Relaxed structures from a DFT study of benzene adsorbed on dried amorphous SiO2, with strained, exposed Si and 1.4 free OH per nm²

They can include metastable forms and reference structures, such as a clean host or a free molecule. Learned potentials proposed many of the starting structures, and made any amorphous part.

A slab (C6H14O58Si29), relaxed in r2SCAN+rVV10 with the first 34 atoms held:
107
Lattice="12.0481 0 0 -0.1842 12.0409 0 0 0 31" pbc="T T F"
H 6.495 8.504 5
H 1.397 2.37 5.221
H 5.891 4.253 5.189
H 11.44 11.547 5.236
O 0.269 11.591 5.618
O 0.771 2.226 5.933
O 8.161 3.645 6.092
H 10.633 4.226 6.212
Si 6.606 3.958 6.436
Si 6.571 8.685 6.449
Si 0.771 0.764 6.654
O 7.192 10.182 6.744
H 2.94 4.14 6.884
Si 9.444 3.98 7.027
O 5.941 2.668 7.147
O 7.549 7.546 7.092
O 5.076 8.57 7.086
O 2.237 0.405 7.21
O 6.488 5.182 7.481
O 9.145 0.083 7.704
O 11.695 0.874 7.784
O 9.067 5.368 7.81
O 3.884 10.753 7.875
O 9.703 2.679 7.951
Si 7.654 6.183 7.968
Si 7.948 10.878 8
Si 3.326 0.06 8.346
Si 10.2 1.178 8.301
Si 4.285 9.267 8.312
O 8.806 9.659 8.647
O 2.967 8.441 8.835
O 6.863 11.426 9.101
O 5.329 9.28 9.562
O 2.308 11.819 9.685
Si 2.982 4.289 8.352
O 3.082 5.882 8.511
Si 5.342 2.503 8.633
O 4.484 1.141 8.651
O 4.336 3.694 9.01
O 1.747 3.632 9.197
O 6.594 2.639 9.644
O 7.4 6.395 9.558
Si 2.861 7.035 9.589
O 10.456 1.074 9.87
O 1.394 6.788 10.234
Si 9.107 9.521 10.279
O 9.164 3.242 10.551
O 4.09 7.117 10.66
O 10.521 10.162 10.73
Si 7.066 11.617 10.683
Si 7.729 2.514 10.763
Si 1.365 3.319 10.756
O 9.011 7.992 10.787
O 8.108 0.935 10.869
Si 10.453 2.294 10.925
O 11.808 3.153 10.868
Si 5.048 8.413 10.947
Si 7.742 6.997 11.026
O 7.948 10.331 11.083
Si 2.024 0.291 11.161
O 2.093 1.933 11.231
O 6.441 7.846 11.522
O 0.309 11.907 11.495
O 5.785 11.912 11.644
O 1.781 4.634 11.653
Si 1.194 6.171 11.723
O 4.312 9.379 12.007
Si 11.328 10.759 12.015
O 7.19 2.972 12.19
O 8.067 5.891 12.167
O 10.213 1.587 12.336
O 11.739 6.12 12.321
O 2.82 11.634 12.255
H 4.965 5.265 12.574
O 1.932 7.324 12.63
O 0.212 9.559 12.577
Si 3.607 10.43 13.018
O 10.251 11.328 13.145
Si 9.324 0.519 13.227
Si 6.26 0.063 13.278
O 7.691 11.703 13.315
Si 1.198 8.571 13.406
H 4.076 3.148 13.502
C 4.482 5.257 13.546
Si 7.519 2.645 13.752
Si 8.297 5.684 13.788
H 4.694 7.376 13.839
Si 11.441 6.305 13.936
O 2.476 9.543 13.864
O 4.848 11.16 13.864
O 6.243 1.562 13.983
C 3.977 4.07 14.063
O 9.846 6.086 14.111
O 8.802 1.741 14.234
O 7.821 4.165 14.279
C 4.335 6.444 14.26
O 0.124 7.748 14.367
O 7.433 6.744 14.645
O 0.081 5.129 14.81
H 6.506 6.528 14.794
H 1.009 5.219 15.054
C 3.337 4.066 15.299
C 3.698 6.443 15.497
H 2.945 3.14 15.702
C 3.201 5.252 16.018
H 3.585 7.369 16.048
H 2.714 5.245 16.987

A slab (C6H14O58Si29), relaxed in r2SCAN+rVV10 with the first 34 atoms held:
107
Lattice="12.0481 0 0 -0.1842 12.0409 0 0 0 31" pbc="T T F"
H 6.495 8.504 5
H 1.397 2.37 5.221
H 5.891 4.253 5.189
H 11.44 11.547 5.236
O 0.269 11.591 5.618
O 0.771 2.226 5.933
O 8.161 3.645 6.092
H 10.633 4.226 6.212
Si 6.606 3.958 6.436
Si 6.571 8.685 6.449
Si 0.771 0.764 6.654
O 7.192 10.182 6.744
H 2.94 4.14 6.884
Si 9.444 3.98 7.027
O 5.941 2.668 7.147
O 7.549 7.546 7.092
O 5.076 8.57 7.086
O 2.237 0.405 7.21
O 6.488 5.182 7.481
O 9.145 0.083 7.704
O 11.695 0.874 7.784
O 9.067 5.368 7.81
O 3.884 10.753 7.875
O 9.703 2.679 7.951
Si 7.654 6.183 7.968
Si 7.948 10.878 8
Si 3.326 0.06 8.346
Si 10.2 1.178 8.301
Si 4.285 9.267 8.312
O 8.806 9.659 8.647
O 2.967 8.441 8.835
O 6.863 11.426 9.101
O 5.329 9.28 9.562
O 2.308 11.819 9.685
Si 2.981 4.289 8.353
O 3.073 5.882 8.515
Si 5.342 2.504 8.634
O 4.484 1.142 8.651
O 4.337 3.696 9.009
O 1.746 3.629 9.196
O 6.595 2.637 9.645
O 7.399 6.396 9.556
Si 2.858 7.037 9.594
O 10.459 1.077 9.87
O 1.399 6.788 10.253
Si 9.109 9.52 10.278
O 9.164 3.243 10.553
O 4.093 7.118 10.658
O 10.524 10.163 10.728
Si 7.07 11.617 10.683
Si 7.729 2.513 10.765
Si 1.37 3.319 10.756
O 9.014 7.99 10.785
O 8.113 0.934 10.868
Si 10.454 2.297 10.924
O 11.811 3.156 10.874
Si 5.052 8.415 10.95
Si 7.742 6.998 11.024
O 7.952 10.331 11.082
Si 2.028 0.292 11.161
O 2.096 1.933 11.23
O 6.446 7.852 11.52
O 0.312 11.913 11.493
O 5.791 11.91 11.646
O 1.79 4.628 11.657
Si 1.207 6.167 11.744
O 4.309 9.377 12.008
Si 11.334 10.76 12.01
O 7.191 2.962 12.194
O 8.07 5.888 12.158
O 10.219 1.595 12.34
O 11.751 6.105 12.34
O 2.825 11.636 12.255
H 4.363 5.529 12.506
O 1.94 7.325 12.646
O 0.223 9.563 12.569
Si 3.609 10.431 13.019
O 10.258 11.332 13.141
Si 9.328 0.52 13.225
Si 6.268 0.057 13.28
O 7.7 11.701 13.314
H 4.277 3.211 13.369
Si 1.2 8.576 13.41
C 4.348 5.346 13.574
Si 7.518 2.645 13.757
Si 8.288 5.69 13.78
Si 11.439 6.326 13.946
O 2.475 9.551 13.868
O 4.854 11.156 13.865
O 6.253 1.55 13.993
C 4.305 4.046 14.059
O 9.843 6.078 14.11
H 4.361 7.433 14.081
O 8.809 1.743 14.238
O 7.839 4.164 14.277
O 0.107 7.767 14.36
C 4.354 6.418 14.463
O 7.437 6.758 14.631
H 6.494 6.586 14.75
O 0.183 5.243 14.859
H 11.835 4.377 14.967
C 4.294 3.814 15.432
H 4.272 2.797 15.806
C 4.336 6.189 15.836
C 4.312 4.884 16.32
H 4.341 7.026 16.524
H 4.3 4.703 17.388

A slab (C6H14O58Si29), relaxed in r2SCAN+rVV10 with the first 34 atoms held:
107
Lattice="12.0481 0 0 -0.1842 12.0409 0 0 0 31" pbc="T T F"
H 6.495 8.504 5
H 1.397 2.37 5.221
H 5.891 4.253 5.189
H 11.44 11.547 5.236
O 0.269 11.591 5.618
O 0.771 2.226 5.933
O 8.161 3.645 6.092
H 10.633 4.226 6.212
Si 6.606 3.958 6.436
Si 6.571 8.685 6.449
Si 0.771 0.764 6.654
O 7.192 10.182 6.744
H 2.94 4.14 6.884
Si 9.444 3.98 7.027
O 5.941 2.668 7.147
O 7.549 7.546 7.092
O 5.076 8.57 7.086
O 2.237 0.405 7.21
O 6.488 5.182 7.481
O 9.145 0.083 7.704
O 11.695 0.874 7.784
O 9.067 5.368 7.81
O 3.884 10.753 7.875
O 9.703 2.679 7.951
Si 7.654 6.183 7.968
Si 7.948 10.878 8
Si 3.326 0.06 8.346
Si 10.2 1.178 8.301
Si 4.285 9.267 8.312
O 8.806 9.659 8.647
O 2.967 8.441 8.835
O 6.863 11.426 9.101
O 5.329 9.28 9.562
O 2.308 11.819 9.685
Si 2.983 4.29 8.353
O 3.075 5.883 8.513
Si 5.343 2.503 8.634
O 4.483 1.142 8.651
O 4.34 3.697 9.01
O 1.75 3.629 9.198
O 6.598 2.628 9.643
O 7.397 6.397 9.556
Si 2.858 7.037 9.593
O 10.456 1.074 9.87
O 1.399 6.785 10.253
Si 9.11 9.518 10.277
O 9.164 3.239 10.555
O 4.093 7.118 10.656
O 10.526 10.159 10.723
Si 7.07 11.614 10.684
Si 7.729 2.51 10.767
Si 1.371 3.318 10.757
O 9.012 7.988 10.785
O 8.113 0.931 10.881
Si 10.456 2.294 10.925
O 11.811 3.154 10.869
Si 5.05 8.415 10.95
Si 7.739 6.998 11.024
O 7.953 10.329 11.082
Si 2.027 0.29 11.161
O 2.095 1.931 11.231
O 6.445 7.853 11.52
O 0.31 11.91 11.491
O 5.789 11.904 11.645
O 1.789 4.626 11.659
Si 1.205 6.164 11.745
O 4.305 9.375 12.008
Si 11.332 10.757 12.007
O 7.186 2.968 12.191
O 8.064 5.886 12.158
O 10.226 1.591 12.341
O 11.747 6.103 12.338
O 2.821 11.633 12.256
H 4.483 5.625 12.515
O 1.937 7.323 12.646
O 0.22 9.561 12.568
Si 3.606 10.428 13.02
O 10.252 11.326 13.134
Si 9.324 0.516 13.217
H 4.339 3.258 13.213
Si 6.265 0.052 13.28
O 7.696 11.694 13.317
Si 1.197 8.573 13.41
C 4.384 5.374 13.564
Si 7.513 2.643 13.752
Si 8.278 5.688 13.78
Si 11.43 6.326 13.944
O 2.472 9.548 13.869
O 4.85 11.154 13.865
O 6.25 1.547 13.986
C 4.304 4.045 13.957
O 9.832 6.086 14.107
O 8.805 1.741 14.228
H 4.348 7.425 14.206
O 7.835 4.161 14.277
O 0.102 7.765 14.359
C 4.314 6.387 14.518
O 7.413 6.745 14.631
H 6.476 6.55 14.756
O 0.167 5.24 14.858
H 11.819 4.372 14.955
C 4.172 3.724 15.305
H 4.119 2.684 15.607
C 4.179 6.067 15.866
C 4.11 4.733 16.258
H 4.122 6.855 16.607
H 3.999 4.484 17.306

A slab (C6H14O58Si29), relaxed in r2SCAN+rVV10 with the first 34 atoms held:
107
Lattice="12.0481 0 0 -0.1842 12.0409 0 0 0 31" pbc="T T F"
H 6.495 8.504 5
H 1.397 2.37 5.221
H 5.891 4.253 5.189
H 11.44 11.547 5.236
O 0.269 11.591 5.618
O 0.771 2.226 5.933
O 8.161 3.645 6.092
H 10.633 4.226 6.212
Si 6.606 3.958 6.436
Si 6.571 8.685 6.449
Si 0.771 0.764 6.654
O 7.192 10.182 6.744
H 2.94 4.14 6.884
Si 9.444 3.98 7.027
O 5.941 2.668 7.147
O 7.549 7.546 7.092
O 5.076 8.57 7.086
O 2.237 0.405 7.21
O 6.488 5.182 7.481
O 9.145 0.083 7.704
O 11.695 0.874 7.784
O 9.067 5.368 7.81
O 3.884 10.753 7.875
O 9.703 2.679 7.951
Si 7.654 6.183 7.968
Si 7.948 10.878 8
Si 3.326 0.06 8.346
Si 10.2 1.178 8.301
Si 4.285 9.267 8.312
O 8.806 9.659 8.647
O 2.967 8.441 8.835
O 6.863 11.426 9.101
O 5.329 9.28 9.562
O 2.308 11.819 9.685
Si 2.974 4.29 8.354
O 3.064 5.882 8.521
Si 5.34 2.507 8.635
O 4.485 1.142 8.652
O 4.331 3.697 9.008
O 1.741 3.627 9.197
O 7.399 6.395 9.557
Si 2.853 7.04 9.598
O 6.584 2.653 9.659
O 10.467 1.074 9.868
O 1.393 6.798 10.259
Si 9.108 9.521 10.279
O 9.167 3.243 10.544
O 4.089 7.124 10.659
O 10.521 10.165 10.736
Si 7.072 11.618 10.681
O 8.118 0.932 10.838
Si 7.734 2.509 10.761
Si 1.366 3.319 10.759
O 9.013 7.99 10.786
Si 10.453 2.293 10.922
O 11.808 3.151 10.883
Si 5.05 8.417 10.949
Si 7.743 6.998 11.024
O 7.947 10.327 11.082
Si 2.03 0.292 11.162
O 2.095 1.933 11.23
O 6.444 7.848 11.52
O 0.315 11.911 11.495
O 1.772 4.633 11.655
Si 1.2 6.171 11.749
O 5.8 11.92 11.652
O 4.316 9.383 12.01
Si 11.339 10.758 12.014
H 5.078 5.293 12.147
O 7.223 2.936 12.206
O 8.068 5.885 12.158
O 10.204 1.589 12.335
O 11.743 6.115 12.349
O 2.829 11.639 12.258
O 0.229 9.56 12.566
H 4.428 2.984 12.719
O 1.937 7.325 12.652
Si 3.615 10.433 13.023
C 4.635 5.08 13.112
Si 9.343 0.512 13.24
O 10.276 11.33 13.157
Si 6.28 0.056 13.287
O 7.713 11.699 13.308
C 4.269 3.781 13.435
Si 1.204 8.578 13.415
H 4.628 7.136 13.744
Si 7.545 2.628 13.771
Si 8.282 5.685 13.781
O 2.481 9.552 13.871
O 4.86 11.159 13.867
O 6.281 1.54 14.015
C 4.394 6.112 14.017
Si 11.426 6.342 13.953
O 9.825 6.114 14.114
O 8.835 1.727 14.265
O 7.863 4.152 14.28
O 0.109 7.775 14.37
O 7.393 6.723 14.635
C 3.684 3.505 14.666
H 6.458 6.503 14.727
H 3.41 2.486 14.914
O 0.143 5.25 14.877
H 11.788 4.383 14.96
C 3.808 5.838 15.249
C 3.459 4.531 15.575
H 3.611 6.642 15.949
H 2.997 4.319 16.532
